Relaxed structures: La2SiBr2

In La2SiBr2, every Si atom was replaced by Ge or Sn. Each began in the structure of La2SiBr2, and the atoms and the lattice relaxed within its symmetry.

La2SiBr2 (P-3m1), relaxed in HSE06+D3(BJ) (VASP):
{"group": "P-3m1", "cell": {"a": 4.345, "c": 9.652}, "sites": [["Br", "2d", "1/3", "2/3", 0.6446], ["La", "2d", "1/3", "2/3", 0.1747], ["Si", "1a", 0, 0, 0]]}

La2SiBr2 (P-3m1), relaxed in vdW-DF-C09 (SIESTA):
{"group": "P-3m1", "cell": {"a": 4.355, "c": 9.632}, "sites": [["Br", "2d", "1/3", "2/3", 0.6407], ["La", "2d", "1/3", "2/3", 0.1767], ["Si", "1a", 0, 0, 0]]}

La2GeBr2 (P-3m1), relaxed in r2SCAN+D3(BJ) (VASP):
{"group": "P-3m1", "cell": {"a": 4.414, "c": 9.858}, "sites": [["Br", "2d", "1/3", "2/3", 0.6499], ["Ge", "1a", 0, 0, 0], ["La", "2d", "1/3", "2/3", 0.1724]]}

La2GeBr2 (P-3m1), relaxed in HSE06+D3(BJ) (VASP):
{"group": "P-3m1", "cell": {"a": 4.365, "c": 9.593}, "sites": [["Br", "2d", "1/3", "2/3", 0.6436], ["Ge", "1a", 0, 0, 0], ["La", "2d", "1/3", "2/3", 0.1761]]}

La2GeBr2 (P-3m1), relaxed in vdW-DF-C09 (SIESTA):
{"group": "P-3m1", "cell": {"a": 4.373, "c": 9.589}, "sites": [["Br", "2d", "1/3", "2/3", 0.6405], ["Ge", "1a", 0, 0, 0], ["La", "2d", "1/3", "2/3", 0.1772]]}

La2SnBr2 (P-3m1), relaxed in r2SCAN+D3(BJ) (VASP):
{"group": "P-3m1", "cell": {"a": 4.581, "c": 9.673}, "sites": [["Br", "2d", "1/3", "2/3", 0.643], ["La", "2d", "1/3", "2/3", 0.1882], ["Sn", "1a", 0, 0, 0]]}

La2SnBr2 (P-3m1), relaxed in HSE06+D3(BJ) (VASP):
{"group": "P-3m1", "cell": {"a": 4.537, "c": 9.342}, "sites": [["Br", "2d", "1/3", "2/3", 0.6362], ["La", "2d", "1/3", "2/3", 0.1929], ["Sn", "1a", 0, 0, 0]]}

La2SnBr2 (P-3m1), relaxed in vdW-DF-C09 (SIESTA):
{"group": "P-3m1", "cell": {"a": 4.585, "c": 9.062}, "sites": [["Br", "2d", "1/3", "2/3", 0.6284], ["La", "2d", "1/3", "2/3", 0.1985], ["Sn", "1a", 0, 0, 0]]}

La2GeBr2 (P-3m1), held on the lattice of La2SiBr2, relaxed in rev-vdW-DF2 (VASP):
{"group": "P-3m1", "cell": {"a": 4.385, "c": 9.89}, "sites": [["Br", "2d", "1/3", "2/3", 0.6491], ["Ge", "1a", 0, 0, 0], ["La", "2d", "1/3", "2/3", 0.1726]]}

La2GeBr2 (P-3m1), held on the lattice of La2SiBr2, relaxed in r2SCAN+D3(BJ) (VASP):
{"group": "P-3m1", "cell": {"a": 4.401, "c": 9.901}, "sites": [["Br", "2d", "1/3", "2/3", 0.6503], ["Ge", "1a", 0, 0, 0], ["La", "2d", "1/3", "2/3", 0.172]]}

La2GeBr2 (P-3m1), held on the lattice of La2SiBr2, relaxed in HSE06+D3(BJ) (VASP):
{"group": "P-3m1", "cell": {"a": 4.345, "c": 9.652}, "sites": [["Br", "2d", "1/3", "2/3", 0.6438], ["Ge", "1a", 0, 0, 0], ["La", "2d", "1/3", "2/3", 0.1757]]}

La2GeBr2 (P-3m1), held on the lattice of La2SiBr2, relaxed in vdW-DF-C09 (SIESTA):
{"group": "P-3m1", "cell": {"a": 4.355, "c": 9.633}, "sites": [["Br", "2d", "1/3", "2/3", 0.6404], ["Ge", "1a", 0, 0, 0], ["La", "2d", "1/3", "2/3", 0.1769]]}
